Relaxed structures: Cu(111) on ZrC(001) (rock salt structure)

The metal film is strained to fit the substrate, and the learned potential PET-MAD placed it. DFT then relaxed the substrate's upper half and the film's two nearest planes, with the rest of the film rigid.

The substrate's slab alone (24 C and 24 Zr atoms), relaxed in r2SCAN+rVV10:
48
Lattice="3.3255 6.651 0 -6.651 6.651 0 0 0 26.4904" pbc="T T F"
C 0 -0.001 5.5
C -3.325 3.325 5.5
C 0 3.325 5.5
C -3.325 6.65 5.5
C 0 6.65 5.5
C -3.325 9.976 5.5
Zr -1.663 1.663 5.564
Zr -4.988 4.988 5.564
Zr -1.663 4.988 5.564
Zr 1.663 4.988 5.564
Zr -4.988 8.314 5.564
Zr -1.663 8.314 5.564
Zr 0 0 7.835
C -1.663 1.663 7.835
Zr -3.326 3.325 7.835
Zr 0 3.326 7.835
C -4.988 4.988 7.835
C -1.663 4.988 7.835
C 1.663 4.988 7.835
Zr -3.326 6.651 7.835
Zr 0 6.651 7.835
C -4.988 8.314 7.835
C -1.663 8.314 7.835
Zr -3.326 9.977 7.835
C 0 0 10.193
Zr -1.663 1.663 10.166
C -3.325 3.325 10.193
C 0 3.325 10.193
Zr -4.988 4.988 10.166
Zr -1.663 4.988 10.166
Zr 1.663 4.988 10.166
C -3.325 6.651 10.193
C 0 6.651 10.193
Zr -4.988 8.314 10.166
Zr -1.663 8.314 10.166
C -3.325 9.977 10.193
Zr 0 0 12.448
Zr -3.325 3.326 12.448
Zr 0 3.326 12.448
Zr -3.325 6.651 12.448
Zr 0 6.651 12.448
Zr -3.325 9.977 12.448
C -1.663 1.663 12.508
C -4.989 4.989 12.508
C -1.663 4.989 12.508
C 1.663 4.989 12.508
C -4.989 8.314 12.508
C -1.663 8.314 12.508

The strained film alone (48 Cu atoms), relaxed in r2SCAN+rVV10:
48
Lattice="3.3255 6.651 0 -6.651 6.651 0 0 0 26.4904" pbc="T T F"
Cu 0.085 0.306 14.81
Cu -1.301 2.523 14.81
Cu 1.193 2.523 14.81
Cu -2.687 4.74 14.81
Cu -0.193 4.74 14.81
Cu 2.302 4.74 14.81
Cu -4.072 6.957 14.81
Cu -1.578 6.957 14.81
Cu 0.916 6.957 14.81
Cu -2.964 9.174 14.81
Cu -0.47 9.174 14.81
Cu -1.855 11.391 14.81
Cu -0.088 1.744 16.839
Cu -1.474 3.961 16.839
Cu 1.02 3.961 16.839
Cu -5.354 6.178 16.839
Cu -2.859 6.178 16.839
Cu -0.365 6.178 16.839
Cu 2.129 6.178 16.839
Cu -4.245 8.395 16.839
Cu -1.751 8.395 16.839
Cu 0.743 8.395 16.839
Cu -3.137 10.612 16.839
Cu -0.642 10.612 16.839
Cu -2.749 3.184 18.881
Cu -0.254 3.184 18.881
Cu -4.134 5.401 18.881
Cu -1.64 5.401 18.881
Cu 0.854 5.401 18.881
Cu -5.52 7.618 18.881
Cu -3.026 7.618 18.881
Cu -0.532 7.618 18.881
Cu 1.963 7.618 18.881
Cu -4.411 9.835 18.881
Cu -1.917 9.835 18.881
Cu -3.303 12.052 18.881
Cu -0.07 0.228 20.937
Cu -1.455 2.445 20.937
Cu 1.039 2.445 20.937
Cu -2.841 4.662 20.937
Cu -0.347 4.662 20.937
Cu 2.147 4.662 20.937
Cu -4.227 6.879 20.937
Cu -1.732 6.879 20.937
Cu 0.762 6.879 20.937
Cu -3.118 9.096 20.937
Cu -0.624 9.096 20.937
Cu -2.01 11.313 20.937
